Relaxed structures from a DFT study of interstitial O in amorphous In-Ga-Zn oxide (In:Ga:Zn = 1:3:6)

They can include metastable forms and reference structures, such as a clean host or a free molecule. Learned potentials proposed many of the starting structures, and made any amorphous part.

A periodic cell (Ga21In7O85Zn42, charge -2), relaxed in HSE06:
155
Lattice="12.5287 0 0 0 12.5287 0 0 0 12.5287" pbc="T T T"
Zn 9.253 4.323 0.006
Zn 11.682 1.818 0.246
O 1.433 5.011 0.188
O 4.713 7.02 0.157
O 4.683 11.826 0.212
O 6.07 1.966 0.542
In 8.506 8.865 0.513
Ga 9.363 12.218 0.64
O 7.433 5.092 0.816
O 10.409 3.109 0.941
O 3.178 9.206 0.9
O 6.626 9.666 0.888
Zn 4.03 5.335 1.158
Zn 4.98 8.539 1.341
O 9.674 10.462 1.261
Ga 6.39 3.578 1.362
O 0.133 10.018 1.496
Zn 4.944 0.661 1.569
O 0.262 0.945 1.653
Zn 1.94 2.083 1.722
Zn 1.395 8.389 1.677
Zn 1.138 11.705 1.845
O 0.009 6.63 1.878
Zn 10.621 6.627 1.946
Ga 1.169 5.213 2.028
O 8.783 7.517 2.02
O 9.412 0.565 2.225
O 2.791 6.021 2.352
O 5.075 4.133 2.515
Ga 11.14 10.242 2.502
Zn 6.966 10.75 2.505
O 3.386 1.129 2.551
Ga 9.836 3.339 2.648
Zn 7.831 5.875 2.592
O 6.48 12.523 2.605
O 7.886 2.954 2.673
O 1.113 3.551 2.733
Zn 11.334 0.857 3.012
Ga 7.853 1.084 3.042
O 9.764 5.161 3.008
O 4.863 8.092 3.177
O 10.921 8.668 3.371
O 1.925 8.208 3.641
O 2.039 11.382 3.604
Ga 3.417 7.08 3.711
O 11.495 11.603 3.664
Zn 9.021 8.54 3.792
O 10.696 2.39 3.914
O 7.518 9.701 3.909
Ga 2.88 0.422 4.134
O 6.933 5.34 4.185
Ga 4.959 4.445 4.295
Zn 0.043 8.15 4.412
Zn 5.75 9.142 4.51
Zn 2.584 9.782 4.679
O 7.763 1.347 4.845
In 1.314 3.229 4.819
Zn 7.648 3.454 4.804
O 1.329 1.117 4.907
O 3.456 3.22 4.902
Zn 9.956 5.702 4.882
O 4.332 6.036 4.928
Zn 0.403 11.752 4.973
O 1.615 5.291 5.27
O 11.605 6.724 5.32
O 4.271 0.43 5.368
O 8.933 7.39 5.363
O 4.322 10.103 5.428
O 0.737 9.711 5.494
Zn 7.039 6.677 5.577
O 5.863 3.401 5.673
O 9.197 4.101 5.792
Ga 4.483 2.139 5.94
Zn 10.55 2.6 5.862
O 12.159 3.697 6.073
Ga 8.125 0.222 6.22
O 6.393 8.41 6.241
Ga 0.09 5.501 6.262
O 8.845 11.051 6.264
Zn 3.064 5.829 6.446
Zn 8.005 9.39 6.577
Zn 4.906 11.612 6.622
Zn 10.303 7.722 6.767
O 9.702 1.044 6.868
O 3.075 7.671 6.905
O 12.44 11.779 7.012
Zn 4.598 8.731 7.07
Zn 10.465 11.581 7.25
O 7.153 5.797 7.328
Ga 0.301 9.903 7.254
Zn 5.773 4.411 7.421
O 6.676 12.504 7.408
O 11.119 9.305 7.551
O 10.557 6.011 7.699
O 4.376 1.976 7.775
In 8.986 4.663 7.797
O 0.722 6.278 7.828
O 3.871 4.673 7.877
Zn 0.746 0.559 8.232
O 8.671 8.456 8.221
O 4.328 10.585 8.173
O 1.318 2.525 8.284
O 7.15 3.377 8.448
Ga 3.062 3.039 8.531
Zn 2.096 7.637 8.546
Zn 6.194 1.56 8.639
O 1.378 9.466 8.612
Zn 9.532 1.576 8.769
O 10.253 3.335 8.782
In 7.187 7.175 8.915
Ga 11.863 6.141 8.979
O 5.426 8.135 9.009
Zn 2.603 10.795 9.213
O 9.649 11.292 9.158
Zn 7.712 11.698 9.15
O 11.484 0.874 9.255
In 12.151 2.967 9.492
In 10.214 9.211 9.535
O 2.002 0.004 9.56
Ga 5.137 9.797 9.645
O 7.979 1.005 9.725
Zn 3.992 5.504 9.764
O 8.51 5.637 9.788
Ga 7.281 4.208 10.082
O 5.953 5.514 10.149
O 2.721 6.804 10.16
O 11.319 7.433 10.174
O 3.308 3.579 10.293
O 12.362 4.918 10.265
O 6.585 10.655 10.265
Ga 10.919 12.059 10.372
O 5.614 1.798 10.524
O 11.573 10.393 10.711
O 3.638 9.833 10.77
Zn 9.647 6.669 10.954
O 8.806 8.421 11.109
Zn 1.757 0.691 11.32
O 0.386 2.22 11.317
O 8.024 3.241 11.429
Ga 7.237 1.509 11.456
Zn 1.777 3.579 11.566
Ga 4.449 2.635 11.653
Zn 3.056 7.898 11.682
In 12.527 6.331 11.927
O 10.624 0.302 12.01
Zn 0.328 9.928 12.009
Zn 6.07 5.866 12.059
Zn 6.341 11.17 12.093
O 1.048 8.101 12.194
O 7.793 12.449 12.285
O 2.873 2.001 12.421
Ga 3.321 10.715 12.402
O 1.669 11.522 12.38
O 4.966 4.216 12.451
O 10.455 5.928 12.524
